Relaxed structures from a DFT study of an O vacancy holding one H in amorphous In2O3

They can include metastable forms and reference structures, such as a clean host or a free molecule. Learned potentials proposed many of the starting structures, and made any amorphous part.

A periodic cell (HIn72O107, charge +1), relaxed in HSE06:
180
Lattice="13.4625 0 0 0 13.4625 0 0 0 13.4625" pbc="T T T"
O 4.191 8.411 0.023
In 5.287 3.18 0.111
O 11.878 6.864 0.245
In 0.711 2.913 0.267
O 12.458 9.578 0.317
O 9.578 4.581 0.451
In 6.973 13.344 0.584
In 5.313 6.729 0.707
O 1.122 7.288 0.713
In 4.943 10.425 0.693
O 2.831 10.681 0.757
In 12.431 0.096 0.853
O 5.362 1.193 0.93
O 12.637 4.254 0.927
O 8.26 1.545 1.083
O 10.973 1.648 1.055
In 8.585 10.461 1.224
O 0.245 11.909 1.183
In 10.902 8.331 1.266
O 6.668 4.139 1.361
In 8.153 5.809 1.403
O 2.484 3.31 1.546
O 2.917 0.175 1.644
O 3.418 6.327 1.588
In 2.671 8.408 1.849
O 5.77 12.014 1.845
O 0.085 1.753 1.948
In 13.048 6.14 1.867
O 8.409 12.378 1.877
O 9.465 7.259 2.308
In 9.714 0.435 2.351
In 12.774 10.257 2.382
In 2.04 11.776 2.402
O 6.367 6.545 2.535
In 7.862 2.914 2.626
In 11.822 2.858 2.607
O 4.617 9.266 2.569
O 10.505 10.052 2.6
In 4.697 0.182 2.834
In 1.927 1.714 2.945
In 2.858 4.833 2.932
O 12.545 8.012 2.873
O 1.3 9.784 2.861
O 11.466 12.935 2.887
O 7.692 9.772 2.99
O 1.025 5.804 3.262
O 8.381 4.867 3.446
O 9.757 2.215 3.483
O 11.956 4.772 3.537
In 6.231 8.31 3.551
O 1.264 13.283 3.712
In 6.997 11.668 3.756
O 3.624 11.776 3.816
O 6.382 0.18 3.975
O 6.349 2.939 3.983
O 2.679 7.989 4.104
In 9.412 8.511 4.053
O 1.868 3.416 4.339
In 6.379 5.008 4.305
O 4.316 5.217 4.339
In 0.612 7.921 4.337
O 3.521 1.233 4.354
In 10.136 5.314 4.383
O 12.738 11.147 4.418
In 10.626 11.457 4.443
O 12.421 1.997 4.504
In 3.835 9.786 4.619
In 12.891 13.403 4.58
O 8.756 12.318 4.716
In 0.222 4.611 4.88
O 7.684 7.821 4.999
O 10.59 7.087 5.196
O 5.845 10.65 5.282
In 2.733 12.903 5.314
O 5.023 8.081 5.353
In 6.533 1.565 5.506
O 10.132 9.787 5.553
In 10.705 1.881 5.689
In 3.42 6.61 5.664
O 1.111 6.377 5.77
In 3.121 2.875 5.933
O 11.173 13.137 5.88
O 10.332 3.97 5.986
O 2.354 10.39 6.042
O 13.167 8.723 6.115
O 8.612 1.664 6.232
O 6.9 4.485 6.345
In 0.213 10.749 6.322
O 0.87 12.768 6.331
In 6.72 8.877 6.508
O 4.947 2.252 6.723
O 13.117 4.097 6.738
In 11.122 8.389 6.734
In 8.668 12.95 6.686
O 3.504 4.723 6.924
O 6.639 13.423 7.006
O 3.885 12.853 7.104
O 1.862 1.823 7.187
In 8.609 3.732 7.188
In 5.688 11.581 7.306
O 2.974 7.548 7.515
O 7.607 10.627 7.498
In 11.474 4.966 7.627
In 0.697 7.209 7.646
O 11.583 1.691 7.702
In 5.427 4.106 7.834
O 9.524 5.556 7.935
In 2.834 9.676 7.94
O 4.895 9.738 7.879
In 0.095 2.506 8.081
O 12.086 6.943 8.109
O 12.621 11.145 8.129
In 2.007 13.358 8.14
In 11.711 13.068 8.155
H 5.232 5.896 8.275
O 6.95 7.792 8.265
O 9.702 12.412 8.33
In 5.183 0.792 8.399
O 10.104 8.74 8.539
O 1.066 8.945 8.728
In 3.314 5.939 8.851
O 0.181 0.341 8.986
O 6.177 2.471 8.991
O 9.106 2.915 8.985
O 1.291 5.706 8.975
In 9.077 10.479 9.004
O 2.204 11.422 9.141
In 8.317 6.591 9.154
O 12.188 3.902 9.28
O 5.6 12.319 9.549
O 3.441 0.726 9.614
In 5.669 8.751 9.557
O 7.133 5.033 9.797
O 4.008 4.225 9.9
In 0.227 10.413 9.86
In 10.824 2.452 9.967
In 11.21 7.603 9.996
O 1.001 2.752 10.057
O 11.344 0.464 10.349
In 7.606 2.914 10.381
O 4.589 7.133 10.426
In 0.304 4.767 10.492
O 7.374 9.647 10.509
In 3.698 12.038 10.52
In 2.97 2.567 10.56
O 4.417 9.985 10.772
O 9.86 11.127 10.845
O 9.301 7.271 10.876
In 13.407 0.34 11.002
O 12.26 9.079 10.989
In 5.512 5.201 11.059
O 12.376 6.222 11.21
O 9.002 1.673 11.444
In 6.524 11.368 11.389
O 13.139 11.724 11.433
In 9.718 13.119 11.505
O 1.867 6.925 11.584
In 3.234 8.476 11.601
O 1.426 9.584 11.716
O 11.106 3.333 11.865
O 6.456 3.492 11.934
O 2.268 12.824 11.895
In 8.095 8.479 12.178
O 1.288 4.298 12.334
In 11.347 10.617 12.267
O 7.771 12.74 12.254
O 3.68 2.222 12.445
In 0.05 7.941 12.405
O 4.91 12.158 12.522
O 0.107 1.126 12.826
In 11.341 5.107 12.808
O 4.503 5.205 12.909
In 1.25 11.261 12.886
In 3.674 0.312 13.187
In 9.608 2.603 13.204
In 2.432 5.77 13.206
O 7.201 6.921 13.246
O 10.912 12.507 13.174
O 9.662 9.351 13.295
O 6.918 10.069 13.306
